Relaxed point defects in Mn2FeC6N6 (P-31m)

Each is one defect in a periodic cell, named by the atoms that it adds and removes. Nearby atoms may have rearranged, and its site needn't be the most stable one. Unless it was free, the lattice is the bulk crystal's, which may come from another functional.

One interstitial Cl atom (C36ClFe6Mn12N36, net moment 1 μB), relaxed in r2SCAN with the lattice free:
91
Lattice="0.0226 -10.3502 -0.0335 -9.192 -5.1544 -0.1402 5.9558 -0.0532 -12.7714" pbc="T T T"
Mn 2.852 -8.728 -12.767
Mn -0.168 -6.998 -12.81
Mn 0.207 -3.643 -12.488
N -1.344 -8.536 -11.692
N 4.866 -8.436 -11.698
N 2.034 -3.383 -11.687
N 5.271 -5.335 -11.644
N 4.859 -2.001 -11.602
N 2.28 -10.456 -11.54
N 1.753 -7.292 -11.485
N -0.674 -5.452 -11.384
N -0.47 -12.769 -11.228
C -3.882 -14.265 -10.986
C -3.926 -6.441 -10.899
C -0.856 -9.177 -10.836
C 4.487 -5.322 -10.771
C 2.378 -4.064 -10.784
C 1.454 -10.352 -10.71
C 2.236 -6.571 -10.695
C -1.641 -5.312 -10.731
C -0.473 -11.796 -10.591
Fe -3.198 -5.18 -9.738
Fe -0.032 -10.314 -9.587
Fe 3.026 -5.267 -9.597
C -2.482 -6.423 -8.559
C -4.686 -5.156 -8.601
C -2.431 -3.918 -8.589
C -1.563 -10.347 -8.533
C 0.672 -9.003 -8.481
C 1.541 -5.217 -8.461
C 3.746 -3.98 -8.45
C 0.705 -11.521 -8.38
C 3.771 -6.524 -8.441
N -4.974 -12.387 -7.762
N -2.469 -10.388 -7.788
N -5.069 -8.397 -7.758
N -5.507 -5.172 -7.761
N -1.956 -3.237 -7.758
N -2.01 -7.115 -7.736
N 0.683 -5.18 -7.661
N 1.136 -8.317 -7.646
N 1.084 -1.938 -7.554
Mn -3.199 -8.634 -6.57
Mn -3.11 -12.132 -6.536
Mn -6.211 -6.909 -6.505
Mn 2.984 -8.635 -6.387
Mn -0.09 -6.947 -6.435
Mn -0.077 -3.514 -6.441
N -1.308 -8.56 -5.497
N -4.347 -13.547 -5.315
N -3.849 -10.4 -5.327
N -4.322 -7.124 -5.269
N 2.261 -10.38 -5.201
N 1.84 -7.14 -5.165
N -0.856 -5.294 -5.221
N 1.837 -3.294 -5.177
N -1.305 -2.175 -5.235
C -0.956 -9.351 -4.702
C -6.888 -11.625 -4.457
C -4.66 -10.38 -4.476
C 1.345 -10.4 -4.463
C -6.882 -9.126 -4.481
C -0.829 -11.832 -4.431
C -3.941 -6.403 -4.423
C -1.703 -5.237 -4.409
C -3.915 -3.879 -4.443
Fe -0.193 -10.422 -3.426
Fe -6.11 -10.357 -3.308
Fe -3.189 -5.123 -3.269
C 0.043 -8.682 -2.787
N -0.067 -7.561 -2.477
C -1.604 -10.387 -2.217
C -7.575 -10.273 -2.186
C -2.325 -3.868 -2.167
C -5.304 -11.585 -2.116
C -5.407 -9.076 -2.146
C -2.618 -6.366 -2.044
C -4.554 -5.02 -2.036
C 0.697 -1.071 -2.045
N -8.443 -10.155 -1.403
N -4.785 -12.214 -1.272
N -2.356 -10.288 -1.317
N -5.059 -8.369 -1.272
N -7.992 -6.855 -1.328
N -1.824 -3.189 -1.35
N -2.367 -7.031 -1.112
N -5.218 -5.009 -1.061
Cl -7.601 -13.732 -0.782
Mn -0.294 -6.821 -0.44
Mn -9.142 -8.531 -0.186
Mn -2.952 -1.686 -0.087
